Relaxed surfaces of Na2Ti5O10 (Cmcm)

Miller indices refer to the conventional cell with roughly a = 14.8 Å, b = 5.1 Å, c = 11.2 Å. A slab's termination, or an adsorbate's site, needn't be the most stable one. Unless it was free, the lattice is the bulk crystal's, which may come from another functional.

A (001) slab (4 Na, 20 O and 10 Ti atoms), relaxed in r2SCAN:
34
Lattice="5.1388 0 0 2.5694 7.3887 0 0 0 26.1724" pbc="T T F"
Na 4.362 1.659 7.729
O 3.454 0.175 9.174
O 3.463 3.051 9.23
O 5.987 4.497 9.214
O 3.414 6.008 9.165
O 0.864 1.594 9.281
Ti 2.549 4.545 10.032
Ti 5.124 6.123 10.18
Ti 0.035 0.089 10.26
Ti 2.587 1.542 10.345
Ti 5.152 3.144 10.387
O 4.233 4.569 11.216
O 6.888 6.008 11.182
O 4.305 1.628 11.307
O 1.682 3.103 11.27
O 1.675 0.113 11.386
Na 3.349 5.695 13.033
Na 0.78 1.693 13.14
O 4.241 7.276 14.787
O 4.248 4.286 14.902
O 6.871 5.761 14.866
O 4.315 1.381 14.991
O 1.66 2.819 14.958
Ti 2.58 4.245 15.786
Ti 5.153 5.847 15.828
Ti 2.602 7.3 15.913
Ti 2.551 1.266 15.993
Ti 5.115 2.844 16.14
O 6.029 4.338 16.943
O 3.431 5.795 16.892
O 0.842 1.38 17.008
O 3.414 2.892 16.959
O 6.021 7.213 16.999
Na 6.928 5.73 18.444

A (001) slab (4 Na, 20 O and 10 Ti atoms, net moment 2 μB), relaxed in r2SCAN with the first 12 atoms held:
34
Lattice="5.1388 0 0 2.5694 7.3887 0 0 0 24.4504" pbc="T T F"
Na 4.314 1.683 11.364
Na 6.883 5.705 11.364
O 3.474 0 13.086
O 0.839 1.49 13.196
O 3.456 2.954 13.195
O 6.025 4.434 13.195
O 3.409 5.898 13.196
Ti 0 0 14.202
Ti 2.569 1.4 14.202
Ti 5.139 2.993 14.202
Ti 2.569 4.396 14.202
Ti 5.139 5.989 14.202
O 1.575 0 7.585
O 4.127 1.476 7.591
O 1.57 2.956 7.584
O 4.14 4.432 7.584
O 6.696 5.912 7.591
Ti 5.007 0 8.362
Ti 5.013 3 8.477
Ti 2.444 4.389 8.477
Ti 2.409 1.44 8.663
Ti 4.978 5.949 8.663
O 0.701 1.473 9.55
O 3.271 5.915 9.55
O 3.373 0 9.641
O 3.327 2.974 9.568
O 5.896 4.415 9.568
O 4.304 1.486 15.249
O 1.7 2.96 15.248
O 4.27 4.429 15.248
O 6.874 5.903 15.249
O 1.667 0 15.368
Na 0.823 1.665 16.864
Na 3.392 5.724 16.864
